Relaxed point defects in RaZn2As2 (I4/mmm)

Each is one defect in a periodic cell, named by the atoms that it adds and removes. Nearby atoms may have rearranged, and its site needn't be the most stable one. Unless it was free, the lattice is the bulk crystal's, which may come from another functional.

One As vacancy (As19Ra10Zn20, charge +1), loosely relaxed in r2SCAN+rVV10:
49
Lattice="6.2034 2.0678 6.8813 6.2034 -6.2034 -6.8813 -2.0678 10.339 -6.8813" pbc="T T T"
Zn 4.141 2.25 -10.251
Zn 6.054 4.153 -10.272
Zn 4.13 6.021 -10.25
As 4.164 0.123 -8.808
As -0.047 8.252 -8.81
Ra 6.215 -2.078 -6.889
Ra 6.261 2.032 -6.867
Ra 2.025 6.227 -6.879
Ra 6.266 6.261 -6.823
As 4.147 4.124 -5.081
As 8.274 0.008 -4.951
As 8.217 -4.157 -4.935
As 4.126 -0.035 -4.941
As 8.329 4.181 -4.929
As -0.026 8.324 -4.912
As 4.12 8.295 -4.943
Zn 8.237 -2.074 -3.456
Zn 6.207 -0.059 -3.452
Zn 10.338 0.038 -3.455
Zn 4.148 2.062 -3.502
Zn 8.315 2.093 -3.458
Zn 2.078 4.139 -3.504
Zn 6.224 4.112 -3.508
Zn 4.172 6.193 -3.519
Zn 4.138 -2.089 -3.423
Zn 2.055 -0.018 -3.434
Zn 0 6.23 -3.445
Zn 8.464 6.2 -3.353
Zn 6.203 8.247 -3.437
Zn 2.052 8.3 -3.431
Zn 4.084 10.339 -3.434
As 6.218 2.024 -1.985
As 2.099 2.083 -1.975
As 6.297 6.146 -1.971
As 2.14 6.181 -1.985
As 6.195 -2.2 -1.928
As 10.317 -2.018 -1.946
As 1.942 10.358 -1.917
Ra 4.138 0.014 -0.006
Ra 8.259 0.012 -0.017
Ra 4.145 4.118 -0.031
Ra 4.115 8.286 -0.01
Ra 8.206 4.065 0.052
As 6.188 6.233 1.927
As 10.352 -2.095 1.977
As 6.168 2.072 1.954
Zn 4.088 2.08 3.44
Zn 6.193 4.152 3.444
Ra 6.194 2.087 6.841

One As vacancy (As19Ra10Zn20, charge -1), relaxed in r2SCAN+rVV10:
49
Lattice="6.2034 2.0678 6.8813 6.2034 -6.2034 -6.8813 -2.0678 10.339 -6.8813" pbc="T T T"
Zn 6.052 3.987 -10.104
Zn 3.973 6.029 -10.123
Zn 4.273 2.282 -10.025
As 4.173 -0.055 -8.814
As 0.004 8.271 -8.849
Ra 2.048 6.216 -6.962
Ra 6.195 -2.1 -6.86
Ra 6.268 2.043 -6.933
Ra 6.235 6.24 -6.878
As 4.163 4.143 -5.105
As 4.126 0.038 -4.973
As 0.052 8.235 -5.014
As 4.114 8.29 -4.976
As 8.268 -0.004 -4.933
As 8.144 -4.269 -4.79
As 8.414 4.271 -4.775
Zn 4.134 -2.068 -3.51
Zn 2.068 -0.009 -3.456
Zn 4.142 2.103 -3.508
Zn 2.084 4.136 -3.513
Zn 6.232 4.184 -3.508
Zn -0.017 6.213 -3.5
Zn 4.121 6.2 -3.515
Zn 2.056 8.265 -3.483
Zn 6.204 8.273 -3.514
Zn 8.227 -2.121 -3.442
Zn 6.191 0.022 -3.436
Zn 10.351 -0.046 -3.442
Zn 8.324 2.116 -3.438
Zn 4.139 10.333 -3.442
Zn 8.433 6.365 -3.232
As 6.173 -2.059 -1.951
As 10.35 -2.127 -1.963
As 2.099 2.085 -1.963
As 6.186 2.124 -1.985
As 2.078 6.163 -1.992
As 6.154 6.222 -1.973
As 2.082 10.281 -1.898
Ra 8.234 0.023 -0.091
Ra 8.278 4.128 -0.076
Ra 4.111 -0.003 0.012
Ra 4.122 4.138 -0.027
Ra 4.137 12.392 0.008
Ra 4.147 8.295 0.057
As 10.25 -1.992 1.811
As 6.182 2.075 1.92
As 6.211 6.177 1.905
Zn 6.211 4.127 3.434
Zn 4.101 2.002 3.451

One Ra vacancy (As20Ra9Zn20, charge -2), relaxed in r2SCAN+rVV10:
49
Lattice="6.2034 2.0678 6.8813 6.2034 -6.2034 -6.8813 -2.0678 10.339 -6.8813" pbc="T T T"
Zn 4.129 2.054 -10.315
Zn 6.198 4.128 -10.349
Zn 4.147 6.182 -10.332
As 4.139 -0.037 -8.794
As 4.154 4.123 -8.808
As -0.004 8.273 -8.84
Ra 6.197 -2.323 -6.89
Ra 6.215 2.019 -6.913
Ra 2.139 6.23 -6.906
Ra 6.523 6.192 -6.893
As 4.138 0.002 -4.972
As 8.248 0.033 -4.98
As 4.178 4.174 -4.999
As 4.128 8.283 -4.963
As 8.273 -4.111 -4.929
As 8.252 4.109 -4.891
As -0.01 8.255 -4.927
Zn 8.284 -2.038 -3.47
Zn 10.323 0.013 -3.475
Zn 4.137 2.097 -3.493
Zn 2.086 4.154 -3.494
Zn 4.144 6.217 -3.453
Zn 6.215 8.279 -3.451
Zn 4.124 -2.077 -3.447
Zn 2.052 0.004 -3.44
Zn 6.196 -0.016 -3.444
Zn 8.247 2.05 -3.412
Zn 6.201 4.112 -3.404
Zn 0.017 6.199 -3.431
Zn 8.291 6.199 -3.446
Zn 2.052 8.243 -3.436
As 10.346 -2.043 -1.977
As 2.086 2.101 -2.006
As 2.064 10.314 -1.964
As 6.211 -2.08 -1.936
As 6.161 2.03 -1.901
As 2.088 6.17 -1.923
As 6.201 6.205 -1.924
Ra 3.817 0.008 -0.009
Ra 8.191 -0.02 0.006
Ra 8.27 4.137 -0.009
Ra 4.121 4.186 0.011
Ra 4.15 8.53 -0.012
As 10.345 -2.073 1.945
As 6.188 2.082 1.917
As 6.199 6.247 1.89
Zn 6.191 0.019 3.442
Zn 6.209 4.157 3.417
Zn 4.143 2.076 3.458

One interstitial As atom (As21Ra10Zn20, charge +1), loosely relaxed in r2SCAN+rVV10:
51
Lattice="6.2034 2.0678 6.8813 6.2034 -6.2034 -6.8813 -2.0678 10.339 -6.8813" pbc="T T T"
Zn 5.953 4.111 -10.438
Zn 4.134 2.029 -10.296
As 4.112 -0.024 -8.846
As 4.092 4.137 -8.807
As -0.036 8.203 -8.793
Ra 6.202 -2.046 -6.898
Ra 6.085 1.954 -6.894
As 8.766 3.708 -6.917
Ra 2.154 6.201 -6.869
Ra 6.206 6.246 -6.871
As 4.108 -0.02 -4.953
As 8.268 0.002 -4.961
As 4.074 4.117 -4.993
As -0.055 8.214 -4.976
As 8.287 -4.105 -4.929
As 4.12 8.258 -4.936
As 8.082 4.311 -4.685
Zn 10.344 -0.022 -3.455
Zn 4.105 2.018 -3.489
Zn 4.137 6.182 -3.463
Zn 2.015 8.177 -3.479
Zn 6.198 8.252 -3.458
Zn 6.205 -4.072 -3.429
Zn 4.093 -2.05 -3.424
Zn 8.253 -2.019 -3.413
Zn 6.17 -0.051 -3.449
Zn 2.077 -0.04 -3.412
Zn 8.236 2.002 -3.435
Zn 5.974 3.998 -3.411
Zn 2.12 4.122 -3.395
Zn 0.004 6.139 -3.437
Zn 8.323 6.434 -3.428
As 1.866 10.464 -2.264
As 6.284 6.056 -2.044
As 6.188 -2.077 -1.908
As 10.347 -2.015 -1.892
As 2.139 2.038 -1.903
As 6.173 1.982 -1.935
As 2.092 6.19 -1.92
Ra 8.254 0.014 -0.001
Ra 0.136 0.139 -0.016
Ra 4.111 4.035 0.006
Ra 8.252 4.105 -0.031
Ra 4.552 7.789 0.003
Ra 4.15 -0.055 0.055
As 10.345 -1.972 1.904
As 6.226 2.072 1.957
As 6.281 6.076 2.025
Zn 6.236 -0.01 3.418
Zn 4.153 2.283 3.394
Zn 6.269 4.089 3.532

One interstitial As atom (As21Ra10Zn20, charge +3), loosely relaxed in r2SCAN+rVV10:
51
Lattice="6.2034 2.0678 6.8813 6.2034 -6.2034 -6.8813 -2.0678 10.339 -6.8813" pbc="T T T"
Zn 6.247 4.235 -10.405
Zn 4.154 2.141 -10.317
As 4.152 4.202 -8.865
As 0.009 8.281 -8.832
As 4.197 0.007 -8.748
Ra 6.37 2.219 -7.531
Ra 2.152 2.115 -6.925
Ra 6.258 6.161 -6.874
Ra 6.191 -1.983 -6.84
Ra 2.052 6.194 -6.824
Ra 10.304 6.207 -6.833
As 8.296 -4.064 -5.028
As 4.184 8.208 -5.001
As 8.223 0.071 -4.871
As 4.108 4.023 -4.874
As 8.273 4.146 -4.924
As 0.001 8.296 -4.924
As 4.073 0.008 -4.791
As 5.854 1.718 -4.5
Zn 6.246 -4.145 -3.531
Zn -0.008 6.2 -3.485
Zn 8.306 6.296 -3.46
Zn 2.151 8.282 -3.52
Zn 6.223 8.297 -3.467
Zn 8.341 -2.151 -3.403
Zn 10.378 -0.016 -3.352
Zn 8.532 2.144 -3.431
Zn 1.926 4.153 -3.425
Zn 6.275 4.352 -3.41
Zn 4.184 6.225 -3.411
Zn 4.167 -2.151 -3.316
Zn 1.916 0.026 -3.338
Zn 6.333 -0.39 -3.206
Zn 3.692 2.152 -3.216
As 2.188 10.42 -2.084
As 10.357 -2.102 -1.95
As 6.151 2.008 -2.033
As 2.123 6.182 -1.989
As 6.244 6.266 -1.902
As 6.235 -2.265 -1.812
As 1.822 2.073 -1.818
Ra 8.302 -0.068 -0.027
Ra 4.102 -0.039 0.038
Ra 4.121 4.169 -0.035
Ra 4.149 8.319 -0.025
As 6.264 2.068 1.768
As 10.352 -1.999 1.902
As 6.13 6.209 1.901
Zn 6.284 -0.019 3.307
Zn 4.192 2.111 3.307
Zn 6.139 4.113 3.338

One interstitial As atom (As21Ra10Zn20, charge -1), relaxed in r2SCAN+rVV10:
51
Lattice="6.2034 2.0678 6.8813 6.2034 -6.2034 -6.8813 -2.0678 10.339 -6.8813" pbc="T T T"
Ra 4.16 4.128 -13.702
Zn 6.475 4.184 -10.561
Zn 4.03 1.779 -10.512
As 3.311 3.294 -8.788
As 4.984 4.89 -8.818
As 0.111 8.256 -8.762
Ra 6.058 2.167 -7.151
Ra 2.199 6.065 -7.134
Ra 6.217 -2.035 -6.923
Ra 6.342 6.411 -6.509
Ra 1.932 1.916 -6.389
As 8.13 4.01 -5.069
As 8.251 0.029 -4.989
As 4.098 4.152 -4.976
As 4.102 8.308 -4.977
As 4.184 -0.006 -4.903
As -0.032 8.256 -4.935
As 4.241 -4.076 -4.813
Zn 6.386 -3.832 -3.584
Zn 8.032 6.144 -3.585
Zn 8.357 -2.012 -3.472
Zn 6.148 4.138 -3.452
Zn 2.026 4.15 -3.476
Zn 3.988 6.23 -3.477
Zn 2.078 -0.063 -3.41
Zn 10.301 -0.108 -3.428
Zn 6.252 0.113 -3.397
Zn 8.214 2.038 -3.432
Zn 4.165 2.095 -3.43
Zn -0.091 6.167 -3.417
Zn 2.072 8.26 -3.443
Zn 6.162 8.319 -3.415
Zn 4.219 10.286 -3.365
Zn 4.255 -1.999 -3.323
As 2.06 2.05 -1.987
As 1.957 6.188 -1.952
As 6.001 6.227 -2.01
As 10.359 -2.15 -1.883
As 6.355 -1.882 -1.914
As 10.248 1.868 -1.946
As 6.194 2.162 -1.892
As 2.217 10.302 -1.938
Ra 4.177 0.012 -0.067
Ra 4.139 4.193 -0.093
Ra 4.104 8.252 -0.026
Ra 8.298 0.029 0.059
As 2.219 2.192 1.789
As 6.147 6.215 1.932
As 6.153 1.979 2.014
Zn 4.139 2.032 3.51
Zn 6.159 4.106 3.474

One interstitial As atom (As21Ra10Zn20, charge +2, atomic moments summing to 0.6 μB), loosely relaxed in r2SCAN+rVV10:
51
Lattice="6.2034 2.0678 6.8813 6.2034 -6.2034 -6.8813 -2.0678 10.339 -6.8813" pbc="T T T"
Zn 6.241 4.225 -10.407
Zn 4.15 2.111 -10.331
As 4.139 4.194 -8.884
As -0.057 8.254 -8.788
As 4.183 0.038 -8.73
Ra 6.371 2.29 -7.438
Ra 2.157 2.142 -6.9
Ra 2.045 6.215 -6.855
Ra 6.234 6.195 -6.881
Ra 10.301 6.212 -6.815
Ra 6.2 -1.932 -6.739
As 8.274 -4.091 -5.037
As 8.286 4.118 -4.957
As 4.157 8.272 -5.007
As 8.507 0.002 -4.869
As 4.116 4.199 -4.926
As 0.016 8.293 -4.921
As 3.726 -0.158 -4.832
As 5.605 1.231 -4.555
Zn 6.224 -4.145 -3.546
Zn 6.25 4.25 -3.489
Zn 8.278 6.237 -3.478
Zn 2.14 8.291 -3.503
Zn 6.187 8.275 -3.45
Zn 8.453 -2.2 -3.428
Zn 8.469 2.115 -3.438
Zn 1.985 4.251 -3.436
Zn 0.006 6.232 -3.426
Zn 4.157 6.272 -3.434
Zn 4.092 -2.147 -3.335
Zn 1.81 0.041 -3.262
Zn 10.502 0.013 -3.304
Zn 3.769 2.331 -3.282
Zn 6.757 -0.311 -3.137
As 6.142 1.975 -2.109
As 2.165 10.436 -2.071
As 6.192 -2.22 -1.903
As 10.412 -2.098 -1.911
As 2.109 6.23 -1.929
As 6.228 6.212 -1.933
As 1.891 2.118 -1.843
Ra 8.288 -0.084 -0.01
Ra 4.1 -0.017 -0.01
Ra 4.157 4.169 -0.036
Ra 4.161 8.302 -0.008
As 6.194 2.092 1.786
As 10.311 -2.052 1.914
As 6.219 6.249 1.914
Zn 6.257 0.001 3.318
Zn 4.185 2.114 3.314
Zn 6.176 4.162 3.342

One interstitial Ra atom (As20Ra11Zn20, charge +2), loosely relaxed in r2SCAN+rVV10:
51
Lattice="6.2034 2.0678 6.8813 6.2034 -6.2034 -6.8813 -2.0678 10.339 -6.8813" pbc="T T T"
Ra 4.108 4.125 -13.679
Zn 6.239 4.427 -10.606
Zn 4.003 2.112 -10.417
As 4.025 4.25 -9.01
As 4.206 0.037 -8.725
As -0.091 8.192 -8.633
Ra 6.357 2.387 -8.325
Ra 2.132 2.098 -6.873
Ra 6.23 6.133 -6.854
Ra 6.176 -2.003 -6.816
Ra 2.04 6.161 -6.781
Ra 6.048 1.754 -5.343
As 8.274 -3.922 -5.049
As 8.208 4.099 -4.951
As 4.293 8.27 -5.023
As 4.102 4.166 -4.836
As 0.04 8.304 -4.842
As 8.382 -0.114 -4.66
As 3.939 -0.231 -4.559
Zn 6.174 -4.038 -3.571
Zn 2.327 8.333 -3.638
Zn 0.026 6.093 -3.483
Zn 8.162 6.282 -3.533
Zn 2.043 4.091 -3.382
Zn 4.167 6.258 -3.422
Zn 6.202 8.298 -3.363
Zn 10.443 -0.085 -3.263
Zn 8.414 2.033 -3.257
Zn 6.185 4.245 -3.31
Zn 4.058 -2.272 -3.163
Zn 8.301 -2.165 -3.216
Zn 1.893 -0.046 -3.188
Zn 6.168 -0.296 -3.057
Zn 3.884 2.018 -3.141
As 2.266 10.569 -2.226
As 2.11 6.172 -1.963
As 6.174 2.035 -1.946
As 6.208 6.234 -1.872
As 10.401 -2.124 -1.824
As 1.912 2.077 -1.768
As 6.202 -2.287 -1.736
Ra 4.134 -0.002 0.046
Ra 8.308 0.007 0.004
Ra 4.162 4.176 -0.01
Ra 4.078 8.239 0.083
As 6.304 2.148 1.844
As 10.279 -2.016 1.912
As 6.199 6.176 1.958
Zn 4.222 2.272 3.247
Zn 6.385 0.055 3.284
Zn 6.212 4.12 3.449

One interstitial Zn atom (As20Ra10Zn21, charge +2), loosely relaxed in r2SCAN+rVV10:
51
Lattice="6.2034 2.0678 6.8813 6.2034 -6.2034 -6.8813 -2.0678 10.339 -6.8813" pbc="T T T"
Zn 4.07 2.027 -10.377
Zn 6.206 4.209 -10.414
As 4.089 4.13 -8.924
As 4.183 -0.057 -8.796
As 0.031 8.305 -8.849
Ra 6.25 2.113 -7.511
Ra 6.204 -2.025 -6.862
Ra 2.136 2.078 -6.874
Ra 6.226 6.146 -6.915
Ra 10.31 6.19 -6.872
Ra 2.06 6.195 -6.844
As 8.28 -4.085 -4.997
As 4.169 8.26 -4.993
As 8.204 0.049 -4.922
As 4.265 0.132 -4.888
As 8.128 4.036 -4.945
As 4.194 4.07 -4.913
As -0.044 8.28 -4.942
Zn 6.121 2.013 -4.436
Zn 6.207 -4.127 -3.504
Zn 10.347 -0.042 -3.467
Zn 2.032 4.096 -3.458
Zn 0.011 6.163 -3.516
Zn 4.19 6.226 -3.474
Zn 8.217 6.245 -3.467
Zn 2.129 8.272 -3.517
Zn 6.214 8.307 -3.457
Zn 4.174 -2.086 -3.403
Zn 8.276 -2.1 -3.423
Zn 2.038 0.045 -3.407
Zn 8.418 2.029 -3.325
Zn 6.188 4.31 -3.274
Zn 6.249 -0.223 -3.246
Zn 3.914 2.105 -3.23
As 10.328 -2.081 -1.953
As 2.124 6.165 -2.022
As 2.128 10.372 -2.038
As 6.216 -2.191 -1.85
As 6.204 2.056 -1.859
As 6.22 6.293 -1.873
As 1.947 2.075 -1.844
Ra 4.116 -0.016 0.037
Ra 8.299 -0.02 0.025
Ra 4.131 4.161 0.015
Ra 4.114 8.305 -0.025
As 10.337 -2.042 1.894
As 6.264 2.095 1.875
As 6.194 6.194 1.898
Zn 6.261 0.018 3.36
Zn 4.172 2.103 3.382
Zn 6.176 4.133 3.409

One interstitial Zn atom (As20Ra10Zn21, charge +1, atomic moments summing to 0.5 μB), relaxed in r2SCAN+rVV10:
51
Lattice="6.2034 2.0678 6.8813 6.2034 -6.2034 -6.8813 -2.0678 10.339 -6.8813" pbc="T T T"
Zn 4.125 2.095 -10.374
Zn 6.236 4.225 -10.396
As 4.13 4.176 -8.886
As 4.163 -0.035 -8.826
As 0 8.26 -8.794
Ra 6.279 2.116 -7.545
Ra 2.146 2.066 -6.873
Ra 6.224 6.163 -6.877
Ra 10.32 6.213 -6.853
Ra 6.183 -1.988 -6.843
Ra 2.068 6.19 -6.847
As 8.273 -4.071 -4.991
As 4.181 8.254 -4.986
As 8.219 0.042 -4.917
As 4.167 4.056 -4.915
As 8.26 4.142 -4.947
As 0.017 8.293 -4.931
As 4.122 0.031 -4.845
Zn 6.016 1.949 -4.525
Zn 6.209 -4.111 -3.501
Zn 10.344 -0.043 -3.465
Zn 2.027 4.114 -3.479
Zn 0.01 6.171 -3.508
Zn 4.188 6.195 -3.466
Zn 8.276 6.259 -3.474
Zn 2.153 8.275 -3.502
Zn 4.134 -2.093 -3.376
Zn 8.297 -2.085 -3.407
Zn 2 -0.003 -3.383
Zn 8.385 2.087 -3.403
Zn 6.216 8.283 -3.436
Zn 6.231 -0.216 -3.267
Zn 6.253 4.254 -3.344
Zn 3.878 2.075 -3.243
As 2.128 6.161 -2.009
As 2.152 10.386 -2.03
As 6.22 -2.179 -1.853
As 10.34 -2.082 -1.929
As 6.189 2.047 -1.904
As 6.232 6.242 -1.9
As 1.922 2.079 -1.847
Ra 4.115 -0.013 0.026
Ra 8.292 -0.018 0.015
Ra 4.135 4.155 0.002
Ra 4.12 8.283 0.011
As 10.333 -2.023 1.909
As 6.227 2.088 1.874
As 6.19 6.194 1.895
Zn 6.267 0.008 3.364
Zn 4.162 2.107 3.381
Zn 6.164 4.135 3.406

As in place of one Ra atom (As21Ra9Zn20, charge -1), loosely relaxed in r2SCAN+rVV10:
50
Lattice="6.2034 2.0678 6.8813 6.2034 -6.2034 -6.8813 -2.0678 10.339 -6.8813" pbc="T T T"
Zn 4.147 2.037 -10.362
Zn 6.202 4.091 -10.389
Zn 4.185 6.142 -10.287
As 0.1 8.158 -9.012
As 4.167 0 -8.763
As 4.167 4.074 -8.82
Ra 6.301 -2.085 -6.882
Ra 6.276 2.033 -6.877
Ra 2.084 2.058 -6.875
Ra 6.36 6.082 -6.898
Ra 2.128 6.172 -6.909
As 4.194 0.036 -4.984
As 4.183 4.144 -4.988
As -0.009 8.217 -4.963
As 4.094 8.244 -5.014
As 8.295 -4.117 -4.912
As 8.244 4.064 -4.886
As 8.367 -0.04 -4.823
Zn 4.253 -1.996 -3.517
Zn 2.07 0.002 -3.475
Zn 4.151 2.093 -3.452
Zn 2.123 4.138 -3.468
Zn 4.139 6.181 -3.468
Zn 6.104 8.147 -3.517
Zn 2.046 8.239 -3.457
Zn 8.219 -2.135 -3.415
Zn 6.23 0.003 -3.394
Zn 10.45 0.081 -3.395
Zn 8.255 2.064 -3.355
Zn 6.193 4.05 -3.398
Zn 8.3 6.128 -3.433
Zn 0.058 6.21 -3.417
As 2.102 2.079 -1.992
As 2.07 10.294 -2.004
As 6.206 -2.113 -1.908
As 10.42 -2.119 -1.888
As 6.163 2.005 -1.852
As 2.128 6.193 -1.906
As 6.219 6.165 -1.946
Ra 4.166 8.566 -0.054
As 11.591 -3.166 0.02
Ra 3.79 -0.018 -0.026
Ra 8.199 -0.031 0.027
Ra 4.152 4.165 0.038
As 10.396 -2.117 1.913
As 6.199 2.067 1.907
As 6.231 6.219 1.932
Zn 6.183 -0.009 3.385
Zn 6.258 4.12 3.419
Zn 4.158 2.048 3.452

As in place of one Ra atom (As21Ra9Zn20, charge -3), loosely relaxed in r2SCAN+rVV10:
50
Lattice="6.2034 2.0678 6.8813 6.2034 -6.2034 -6.8813 -2.0678 10.339 -6.8813" pbc="T T T"
As 3.18 5.085 -12.193
Zn 4.137 1.956 -10.285
Zn 6.304 4.068 -10.297
Zn 4.424 6.003 -10.305
As 4.181 -0.129 -8.805
As -0.054 8.317 -8.819
As 4.278 3.996 -8.7
Ra 2.164 6.215 -7.006
Ra 6.314 1.941 -6.907
Ra 2.124 2.045 -6.911
Ra 6.585 6.179 -6.831
Ra 6.199 -2.414 -6.738
As 4.161 4.232 -5.057
As 8.321 -0.095 -5.019
As 4.174 0.123 -5.009
As 3.979 8.316 -5.031
As 8.231 3.847 -4.858
As -0.071 8.246 -4.932
Zn 6.213 -0.042 -3.57
Zn 4.117 2.166 -3.559
Zn 8.404 -2.112 -3.496
Zn 10.392 -0.056 -3.511
Zn 2.113 0.033 -3.474
Zn 6.162 4.089 -3.499
Zn 2.104 4.166 -3.517
Zn 0.049 6.18 -3.467
Zn 4.125 6.252 -3.538
Zn 2.019 8.25 -3.469
Zn 4.068 -1.942 -3.431
Zn 8.264 1.886 -3.429
Zn 8.454 5.952 -3.395
Zn 6.046 8.304 -3.441
As 6.183 -2.2 -2.117
As 6.302 6.218 -2.064
As 10.401 -2.052 -1.963
As 6.112 2.023 -1.98
As 2.091 2.122 -2.019
As 2.133 6.17 -1.949
As 2.141 10.293 -1.935
Ra 8.017 0.023 -0.292
Ra 3.787 -0.034 -0.016
Ra 4.184 4.146 -0.046
Ra 4.184 8.496 -0.019
As 9.765 -1.528 1.738
As 6.243 6.236 1.834
As 6.326 2.085 1.873
As 2.395 2.044 2.003
Zn 6.204 0.017 3.388
Zn 6.239 4.155 3.387
Zn 4.358 2.068 3.505

As in place of one Ra atom (As21Ra9Zn20, charge -2, atomic moments summing to 0.6 μB), loosely relaxed in r2SCAN+rVV10:
50
Lattice="6.2034 2.0678 6.8813 6.2034 -6.2034 -6.8813 -2.0678 10.339 -6.8813" pbc="T T T"
As 3.289 5.003 -12.253
Zn 4.161 1.963 -10.27
Zn 6.296 4.062 -10.294
Zn 4.366 5.988 -10.224
As 4.18 -0.111 -8.806
As -0.033 8.302 -8.837
As 4.293 3.984 -8.663
Ra 6.214 -2.336 -6.876
Ra 2.111 2.044 -6.883
Ra 6.296 1.961 -6.877
Ra 2.145 6.21 -6.946
Ra 6.507 6.161 -6.914
As 8.299 -0.049 -5.007
As 4.148 0.061 -5.012
As 4.171 4.216 -5.044
As 4.038 8.308 -5.029
As 8.469 -4.151 -4.882
As 8.258 3.972 -4.876
As -0.053 8.251 -4.929
Zn 4.131 2.134 -3.561
Zn 8.353 -2.089 -3.487
Zn 6.194 -0.05 -3.547
Zn 2.085 0.014 -3.476
Zn 10.382 -0.041 -3.512
Zn 6.18 4.108 -3.49
Zn 2.109 4.159 -3.513
Zn 0.052 6.179 -3.465
Zn 4.15 6.24 -3.522
Zn 2.046 8.245 -3.472
Zn 4.073 -2.003 -3.45
Zn 8.275 1.944 -3.427
Zn 6.1 8.301 -3.449
Zn 8.482 6 -3.331
As 6.168 -2.198 -2.08
As 10.386 -2.059 -1.993
As 6.131 2.032 -1.991
As 2.099 2.108 -2.032
As 6.32 6.226 -2.043
As 2.138 6.176 -1.949
As 2.141 10.292 -1.949
Ra 8.027 0.037 -0.261
Ra 3.785 -0.005 -0.016
Ra 4.171 4.151 -0.037
Ra 4.181 8.5 -0.025
As 9.858 -1.632 1.681
As 6.234 6.237 1.842
As 6.26 2.076 1.863
Zn 6.212 0.012 3.388
Zn 6.239 4.146 3.371
Zn 4.313 2.059 3.505

As in place of one Zn atom (As21Ra10Zn19, charge +1), relaxed in r2SCAN+rVV10:
50
Lattice="6.2034 2.0678 6.8813 6.2034 -6.2034 -6.8813 -2.0678 10.339 -6.8813" pbc="T T T"
Zn 4.114 2.022 -10.382
Zn 6.281 4.082 -10.321
As 4.133 0.018 -8.815
As 4.123 4.082 -8.843
As -0.012 8.252 -8.803
Ra 6.224 -2.044 -6.907
Ra 6.229 2.064 -6.896
Ra 6.194 6.173 -6.873
Ra 2.048 6.187 -6.845
As 4.144 0.022 -4.957
As 8.298 0.014 -4.959
As 4.124 4.133 -4.965
As 8.24 4.133 -4.969
As -0.016 8.276 -4.962
As 4.114 8.278 -4.978
As 8.373 -4.116 -4.922
As 6.207 -4.139 -3.458
Zn 6.221 0.034 -3.5
Zn 4.133 6.195 -3.461
Zn 2.079 8.257 -3.454
Zn 4.067 -2.006 -3.435
Zn 8.364 -2.002 -3.436
Zn 2.062 -0.001 -3.438
Zn 10.351 0.013 -3.422
Zn 4.128 2.078 -3.442
Zn 8.271 2.073 -3.444
Zn 2.066 4.129 -3.443
Zn 6.182 4.102 -3.442
Zn 8.184 6.141 -3.444
Zn 0.003 6.213 -3.435
Zn 6.124 8.253 -3.403
As 6.216 -2.036 -1.962
As 10.361 -2.058 -1.892
As 6.209 2.033 -1.937
As 2.073 2.054 -1.922
As 2.079 6.2 -1.948
As 6.181 6.168 -1.928
As 2.096 10.325 -1.923
Ra 4.141 -0.004 -0.001
Ra 8.279 0.026 0.024
Ra 8.249 4.13 0.027
Ra 4.155 4.158 -0.03
Ra 4.113 8.254 0.004
Ra 4.136 12.397 -0.007
As 6.215 2.083 1.939
As 6.195 6.21 1.946
As 10.237 -2.061 1.956
Zn 6.212 -0.005 3.433
Zn 4.207 2.073 3.501
Zn 6.208 4.148 3.451

Ra in place of one As atom (As19Ra11Zn20, charge +1), loosely relaxed in r2SCAN+rVV10:
50
Lattice="6.2034 2.0678 6.8813 6.2034 -6.2034 -6.8813 -2.0678 10.339 -6.8813" pbc="T T T"
Zn 4.492 1.887 -10.73
Zn 6.003 4.052 -10.348
Zn 4.071 6.004 -10.339
As 4.269 0.148 -8.783
As -0.005 8.228 -8.75
As 8.099 4.08 -8.734
Ra 3.463 3.403 -8.372
Ra 6.238 -2.041 -6.889
Ra 2.044 6.275 -6.868
Ra 6.252 6.346 -6.847
Ra 6.424 1.957 -6.601
As 0.259 8.229 -5.162
As 4.234 4.146 -5.086
As 8.244 -4.12 -5.022
As 4.097 8.33 -4.959
As 4.193 -0.017 -4.825
As 8.347 0.062 -4.81
As 8.445 4.325 -4.839
Zn 8.163 6.636 -3.806
Zn 8.245 -2.136 -3.468
Zn 2.133 4.166 -3.486
Zn 6.28 4.21 -3.452
Zn 0.119 6.216 -3.461
Zn 4.203 6.259 -3.528
Zn 6.159 8.399 -3.544
Zn 4.155 -2.092 -3.387
Zn 4.23 2.106 -3.446
Zn 2.056 8.304 -3.415
Zn 2.055 -0.109 -3.301
Zn 6.252 -0.011 -3.332
Zn 10.394 0.042 -3.349
Zn 8.369 2.194 -3.335
Zn 4.041 10.253 -3.27
As 2.106 2.097 -2.024
As 2.165 6.18 -1.972
As 6.31 6.271 -2.015
As 6.223 -2.145 -1.946
As 10.304 -2.068 -1.917
As 6.247 2.195 -1.916
Ra 8.213 0.081 -0.177
Ra 4.166 8.257 -0.083
Ra 0.02 0.029 0.005
Ra 4.161 0.054 -0.042
Ra 4.132 4.161 -0.008
Ra 7.999 3.805 0.796
As 10.2 -1.753 1.693
As 6.192 6.226 1.974
As 6.054 1.928 2.14
Zn 3.953 1.984 3.514
Zn 6.103 4.113 3.531
